Relaxed surfaces of Ba16TiOsW6O40 (Cm)

Miller indices refer to the conventional cell with roughly a = 14.9 Å, b = 11.5 Å, c = 11.5 Å, beta = 90.7°. A slab's termination, or an adsorbate's site, needn't be the most stable one. Unless it was free, the lattice is the bulk crystal's, which may come from another functional.

A (20-1) slab (32 Ba, 80 O, 2 Os, 2 Ti and 12 W atoms), relaxed in r2SCAN with the first 54 atoms held:
128
Lattice="11.498 0 0 -5.749 13.6524 0 0 0 27.566" pbc="T T F"
W 0 3.391 11.345
Ti 5.749 3.5 11.359
O 2.833 0.04 11.838
O 8.665 0.04 11.838
O 0 10.857 11.821
O 5.749 10.855 11.762
Ba 5.749 0.01 11.921
O -1.36 4.507 11.906
O 1.36 4.507 11.906
O 4.326 4.547 11.863
O 7.172 4.547 11.863
Ba 5.749 13.581 11.916
O 5.749 7.138 12.134
Ba -2.905 11.029 12.061
Ba 2.905 11.029 12.061
Ba 2.946 6.793 12.233
Ba 8.552 6.793 12.233
Os 0 9.002 12.167
W 5.749 8.985 12.23
O 0 7.189 12.314
O 0 2.355 13.002
O 5.749 2.362 13.013
Ba 2.944 2.66 13.196
Ba 8.554 2.66 13.196
O 4.363 9.143 13.4
O 7.135 9.143 13.4
O -1.309 9.201 13.405
O 1.309 9.201 13.405
O -1.472 12.529 14.161
O 1.472 12.529 14.161
O -4.254 12.561 14.28
O 4.254 12.561 14.28
Ba 5.749 5.351 14.375
Ba 0 5.481 14.523
O 2.926 5.66 14.654
O 8.572 5.66 14.654
Ba 0 1.199 15.391
Ba 5.749 1.265 15.418
W -2.784 12.688 15.368
W 2.784 12.688 15.368
Ba 5.749 10.643 15.459
O 2.829 0.874 15.551
O 8.669 0.874 15.551
Ba 0 10.581 15.646
O 1.51 3.524 15.757
O 4.266 3.549 15.778
O 7.232 3.549 15.778
O 9.988 3.524 15.757
O 0 7.933 15.768
O 5.749 7.954 15.833
Ba -2.823 8.097 15.787
Ba 2.823 8.097 15.787
O -2.937 10.851 15.889
O 2.937 10.851 15.889
O 4.286 8.623 7.933
O 7.212 8.623 7.933
O -1.448 8.587 8.093
O 1.448 8.587 8.093
Ba 0 1.522 8.438
Ba 5.749 1.625 8.457
O 2.812 1.671 8.46
O 8.686 1.671 8.46
Ba 0 10.747 9.005
W -2.949 8.7 9.083
W 2.949 8.7 9.083
Ba 5.749 10.799 9.099
O 5.749 4.016 9.439
Ba 0 6.795 9.398
O -2.81 10.502 9.412
O 2.81 10.502 9.412
O 0 4.058 9.517
Ba 5.749 6.752 9.476
O -1.454 13.169 9.502
O 1.454 13.169 9.502
Ba 2.938 4.06 9.595
Ba 8.56 4.06 9.595
O -2.841 6.819 9.611
O 2.841 6.819 9.611
O -4.309 13.221 9.553
O 4.309 13.221 9.553
W 2.919 0.574 10.014
W 8.579 0.574 10.014
O 4.247 1.97 10.656
O 7.251 1.97 10.656
O 1.381 2.072 10.701
O 10.117 2.072 10.701
O 4.32 8.79 10.682
O 7.178 8.79 10.682
O -1.316 8.806 10.832
O 1.316 8.806 10.832
W 2.865 4.655 16.316
W 8.633 4.655 16.316
O -1.537 5.935 16.932
O 1.537 5.935 16.932
O -1.498 12.856 16.912
O 1.498 12.856 16.912
O 4.274 5.994 16.987
O 7.224 5.994 16.987
O -4.415 12.895 17.044
O 4.415 12.895 17.044
W 5.749 7.48 17.659
Ti 0 7.569 17.66
O 5.749 1.242 18.033
O 0 1.227 18.115
Ba 0 4.047 18.114
O 2.89 3.971 18.146
Ba 5.749 4 18.105
O 8.608 3.971 18.146
O -1.494 8.539 18.083
O 1.494 8.539 18.083
O 4.344 8.518 18.137
O 7.154 8.518 18.137
Ba 2.875 1.229 18.173
Ba 8.623 1.229 18.173
O 0 11.191 18.299
O 5.749 11.17 18.421
Os 5.749 12.956 18.444
Ba -2.728 10.862 18.551
Ba 2.728 10.862 18.551
W 0 13.013 18.557
O 0 6.349 19.174
O 5.749 6.361 19.178
Ba -2.738 6.579 19.227
Ba 2.738 6.579 19.227
O -4.432 13.14 19.617
O -1.423 13.119 19.632
O 1.423 13.119 19.632
O 4.432 13.14 19.617

A (010) slab (32 Ba, 80 O, 2 Os, 2 Ti and 12 W atoms), relaxed in r2SCAN with the first 84 atoms held:
128
Lattice="11.5177 0 0 0.1171 14.8428 0 0 0 30.0562" pbc="T T F"
O 9.223 1.599 12.154
Ba 3.241 2.254 12.154
Os 7.477 2.317 12.154
O 5.876 3.18 12.154
Ba 10.693 3.853 12.154
O 1.444 5.23 12.154
W 3.215 6.057 12.154
Ba 7.124 6.083 12.154
O 4.664 7.231 12.154
Ba 11.516 7.461 12.154
O 9.312 9.072 12.154
W 7.488 9.695 12.154
Ba 3.272 9.87 12.154
O 5.99 10.779 12.154
Ba 10.793 11.216 12.154
O 1.503 12.638 12.154
Ti 3.358 13.408 12.154
Ba 7.029 13.382 12.154
O 4.74 14.719 12.154
Ba 0.123 14.833 12.154
O 6.972 1.17 13.463
O 8.083 3.531 13.481
O 3.847 4.98 13.514
O 6.985 8.627 13.54
O 9.375 6.03 13.649
O 2.415 7.315 13.579
O 0.996 9.672 13.637
O 8.211 11.097 13.612
O 3.963 12.416 13.577
O 9.471 13.569 13.626
O 0.928 2.282 13.664
O 2.448 14.824 13.68
W 8.949 12.469 14.937
W 1.562 1.189 15.005
O 10.334 3.895 14.982
O 7.066 5.61 14.966
O 0.135 7.466 14.986
Ba 9.295 8.726 14.998
O 3.38 9.468 14.976
Ba 5.647 10.884 14.956
Ba 1.654 12.323 14.959
Ba 4.868 14.613 14.977
O 0.076 0.044 15.07
Ba 9.237 1.305 15.058
O 3.321 2.046 15.08
Ba 5.588 3.463 15.1
Ba 1.596 4.901 15.098
W 8.89 5.048 15.119
Ba 4.809 7.192 15.08
W 1.621 8.611 15.051
O 10.393 11.317 15.074
O 7.124 13.031 15.091
O 0.938 2.25 16.42
O 8.152 3.676 16.444
O 9.413 6.148 16.43
O 2.39 7.402 16.376
O 0.987 9.703 16.392
O 9.433 13.452 16.407
O 6.926 1.205 16.516
O 3.904 4.994 16.479
O 3.906 12.401 16.543
O 2.473 14.736 16.477
O 7.03 8.592 16.594
O 8.142 10.952 16.576
Ba 11.458 0.039 17.903
O 9.254 1.65 17.903
W 7.43 2.273 17.903
Ba 3.213 2.449 17.903
O 5.931 3.358 17.903
Ba 10.735 3.795 17.903
O 1.445 5.216 17.903
Ti 3.299 5.987 17.903
Ba 6.971 5.961 17.903
O 4.682 7.298 17.903
Ba 0.064 7.412 17.903
O 9.281 9.021 17.903
Ba 3.3 9.675 17.903
Os 7.536 9.739 17.903
O 5.934 10.601 17.903
Ba 10.752 11.274 17.903
O 1.503 12.651 17.903
W 3.273 13.479 17.903
Ba 7.182 13.505 17.903
O 4.723 14.652 17.903
O 0.832 9.48 7.984
O 2.482 7.206 8.145
O 10.028 14.482 8.222
O 10.411 11.752 8.808
O 7.607 12.973 8.826
W 1.547 8.325 9.175
Ba 1.672 11.624 9.213
W 9.362 13.187 9.161
Ba 9.804 9.313 9.286
Ba 4.62 7.235 9.421
O 3.265 9.521 9.418
O 11.503 7.394 9.529
Ba 5.786 11.198 9.577
O 0.736 9.726 10.621
O 3.822 12.481 10.639
O 6.964 8.571 10.746
O 3.847 5.09 10.764
O 8.183 11.005 10.809
O 7.055 1.2 10.873
O 2.396 7.467 10.878
O 9.712 13.59 10.88
O 8.16 3.685 11.051
O 8.219 11.106 19.006
O 2.338 0.046 19.178
O 8.124 3.583 19.247
O 9.653 6.169 19.176
O 7.114 8.621 19.183
O 6.906 1.149 19.311
O 3.906 12.511 19.292
O 0.677 2.304 19.435
O 3.764 5.059 19.417
Ba 5.728 3.776 20.479
O 11.561 14.816 20.527
O 3.207 2.1 20.638
Ba 4.678 14.657 20.635
Ba 9.745 1.892 20.771
Ba 1.613 4.202 20.843
W 1.489 0.904 20.881
W 9.303 5.765 20.895
O 10.353 4.331 21.248
O 7.549 5.552 21.23
O 9.97 7.061 21.834
O 2.54 14.627 21.911
O 0.773 2.058 22.072

A (001) slab (16 Ba, 40 O, 1 Os, 1 Ti and 6 W atoms), relaxed in r2SCAN with the first 27 atoms held:
64
Lattice="9.3879 0 0 2.3466 9.0898 0 0 0 26.5646" pbc="T T F"
Ba 3.993 3.093 11.184
Ti 6.909 5.352 11.212
Ba 9.707 7.519 11.154
O 5.949 0.907 11.265
O 2.365 5.533 11.265
O 2.668 0.346 11.768
O 1.002 2.496 11.768
O 8.562 4.832 11.825
O 6.818 7.082 11.825
O 0.05 0.039 12.567
O 5.864 4.543 12.584
Ba 7.676 2.375 12.713
Ba 4.218 6.839 12.713
Ba 4.827 0.013 13.521
Ba 1.219 4.671 13.521
O 3.245 2.514 13.811
O 8.971 6.949 13.865
O 7.471 0.269 14.877
O 5.629 2.704 14.923
O 4.025 4.774 14.923
Ba 6.907 5.35 14.884
O 2.128 7.167 14.877
Ba 0.942 0.73 15.036
O 8.983 3.243 14.982
O 5.385 7.887 14.982
Os 3.917 3.034 15.419
W 9.819 7.606 15.372
Ba 11.512 8.917 8.013
O 7.614 2.243 8.084
Ba 5.727 4.436 8.079
O 4.075 6.812 8.084
O 4.937 1.891 8.888
O 3.065 4.307 8.888
O 10.806 6.485 8.904
O 8.98 8.842 8.904
O 1.553 1.203 9.362
O 7.444 5.766 9.41
W 6.608 1.5 9.48
Ba 9.532 3.87 9.504
W 3.104 6.023 9.48
Ba 6.13 8.262 9.504
O 8.492 1.105 10.349
O 6.707 3.299 10.345
O 4.871 5.669 10.345
O 3.193 7.946 10.349
W 0.996 0.772 11.1
O 3.724 1.163 16.012
O 2.057 3.315 16.012
O 9.572 5.602 16.081
O 7.817 7.868 16.081
W 9.419 3.703 16.778
W 5.94 8.194 16.778
Ba 6.578 1.415 17.086
Ba 3.014 6.015 17.086
O 4.365 3.381 17.192
O 10.204 7.904 17.227
O 9.432 1.95 17.337
O 4.246 8.646 17.337
O 7.744 4.062 17.361
O 5.869 6.483 17.361
O 10.435 4.355 18.243
O 6.825 9.015 18.243
Ba 2.484 1.924 18.346
Ba 8.397 6.504 18.34

A (10-1) slab (48 Ba, 120 O, 3 Os, 3 Ti and 18 W atoms), relaxed in r2SCAN with the first 118 atoms held:
192
Lattice="11.498 0 0 0 18.7158 0 0 0 31.8931" pbc="T T F"
O 5.749 6.8 12.361
O 1.483 17.503 12.428
O 4.239 17.471 12.417
O 7.259 17.471 12.417
O 10.015 17.503 12.428
O 0 6.908 12.513
O 1.472 12.558 12.467
O 10.026 12.558 12.467
W 2.897 0.009 12.579
W 8.601 0.009 12.579
Ba 2.946 6.508 12.569
Ba 8.552 6.508 12.569
O 4.254 12.628 12.569
O 7.244 12.628 12.569
O 4.223 1.435 12.705
O 7.275 1.435 12.705
O 1.426 1.52 12.739
O 10.072 1.52 12.739
Ti 5.749 3.112 12.847
Ba 5.749 15.158 12.85
W 0 3.004 12.87
O 4.363 9.113 12.883
O 7.135 9.113 12.883
O 1.309 9.169 12.868
O 10.189 9.169 12.868
Ba 0 15.229 12.852
O 1.36 4.244 13.026
O 10.138 4.244 13.026
O 4.326 4.267 12.971
O 7.172 4.267 12.971
O 2.92 14.906 13.109
O 8.578 14.906 13.109
W 2.784 13.112 13.552
W 8.714 13.112 13.552
Ba 5.749 11.215 14.322
O 2.833 0.011 14.456
Ba 5.749 0.011 14.544
O 8.665 0.011 14.456
Ba 0 11.219 14.518
Ba 0 18.648 14.567
O 2.937 11.555 14.656
O 8.561 11.555 14.656
O 0 2.582 14.779
O 5.749 2.593 14.787
Ba 2.944 2.935 14.859
Ba 8.554 2.935 14.859
O 1.458 13.751 14.973
O 10.04 13.751 14.973
Ba 5.749 5.865 15.07
O 4.422 13.824 15.116
O 7.076 13.824 15.116
Ba 0 6.037 15.166
O 2.926 6.25 15.229
O 8.572 6.25 15.229
O 0 16.028 15.333
O 5.749 16.049 15.389
O 0 8.764 15.519
Ba 2.823 8.926 15.482
Ba 8.675 8.926 15.482
O 5.749 8.806 15.573
Ba 2.844 16.292 15.557
Ba 8.654 16.292 15.557
Os 5.749 14.417 16.335
W 0 14.423 16.4
O 0 12.65 16.928
O 1.51 4.606 16.984
O 4.266 4.637 16.995
O 7.232 4.637 16.995
O 9.988 4.606 16.984
O 4.277 18.408 17.034
O 7.221 18.408 17.034
W 2.852 5.859 17.146
W 8.646 5.859 17.146
Ba 2.803 12.358 17.136
Ba 8.695 12.358 17.136
O 5.749 12.758 17.08
O 1.495 18.478 17.136
O 10.003 18.478 17.136
O 1.526 7.285 17.273
O 9.972 7.285 17.273
O 4.323 7.37 17.306
O 7.175 7.37 17.306
Ba 0 2.292 17.417
Ba 5.749 2.364 17.42
W 5.749 8.854 17.438
Ti 0 8.962 17.414
O 1.386 14.963 17.45
O 4.44 15.019 17.435
O 7.058 15.019 17.435
O 10.112 14.963 17.45
O 1.423 10.117 17.538
O 10.075 10.117 17.538
O 4.389 10.094 17.593
O 7.109 10.094 17.593
O 2.829 2.04 17.676
O 8.669 2.04 17.676
W 2.965 0.246 18.119
W 8.533 0.246 18.119
Ba 0 17.065 18.889
O 2.916 5.861 19.023
O 8.582 5.861 19.023
Ba 5.749 5.782 19.134
Ba 0 5.861 19.111
Ba 5.749 17.069 19.085
O 2.812 17.405 19.224
O 8.686 17.405 19.224
O 5.749 8.432 19.346
O 0 8.443 19.354
Ba 2.805 8.785 19.426
Ba 8.693 8.785 19.426
O 4.291 0.885 19.54
O 7.207 0.885 19.54
Ba 0 11.715 19.637
O 1.327 0.958 19.683
O 10.171 0.958 19.683
Ba 5.749 11.887 19.733
O 2.823 12.1 19.796
O 8.675 12.1 19.796
O 4.263 6.846 7.935
O 7.235 6.846 7.935
O 1.447 6.841 8.065
O 10.051 6.841 8.065
Ba 0 8.964 8.301
Ba 5.749 9.007 8.357
O 2.81 9.135 8.674
O 8.688 9.135 8.674
W 2.92 7.283 9.015
W 8.578 7.283 9.015
Ba 5.749 5.512 10.026
Ba 0 5.564 9.978
O 2.856 5.641 10.051
O 8.642 5.641 10.051
O 4.311 7.855 10.438
O 7.187 7.855 10.438
O 1.36 7.872 10.561
O 10.138 7.872 10.561
O 2.794 0.484 10.704
O 8.704 0.484 10.704
O 0 10.075 10.701
O 5.749 10.084 10.671
Ba 0 0.213 10.754
Ba 5.749 0.31 10.763
O 5.749 2.935 10.868
O 0 2.973 10.946
Ba 2.947 3.05 10.971
Ba 8.551 3.05 10.971
Ba 2.933 10.51 11.14
Ba 8.565 10.51 11.14
Os 0 8.58 11.777
W 5.749 8.58 11.832
O 0 3.22 19.947
O 5.749 3.2 19.901
O 5.749 14.622 20.048
Ba 2.89 14.755 20.04
Ba 8.609 14.755 20.04
Ba 2.881 3.217 20.06
Ba 8.617 3.217 20.06
O 0 14.664 20.184
Os 0 1.518 20.969
W 5.749 1.581 21.033
O 5.749 18.506 21.431
O 4.214 10.428 21.501
O 7.284 10.428 21.501
O 1.479 10.48 21.528
O 10.019 10.48 21.528
O 0 18.577 21.609
W 2.881 11.641 21.702
W 8.617 11.641 21.702
O 4.251 13.113 21.795
O 7.247 13.113 21.795
Ba 3.037 18.216 21.778
Ba 8.461 18.216 21.778
O 1.444 13.195 21.868
O 10.054 13.195 21.868
O 1.313 2.145 21.978
O 4.321 2.059 21.998
O 7.177 2.059 21.998
O 10.185 2.145 21.978
Ti 5.749 14.82 21.97
W 0 14.766 22.07
O 4.272 15.918 22.054
O 7.226 15.918 22.054
O 1.403 15.931 22.188
O 10.095 15.931 22.188
Ba 0 11.552 23.479
Ba 5.749 11.591 23.47
O 2.879 11.737 23.595
O 8.619 11.737 23.595
O 5.749 14.152 23.81
Ba 3.009 14.405 23.792
Ba 8.489 14.405 23.792
O 0 14.165 23.858
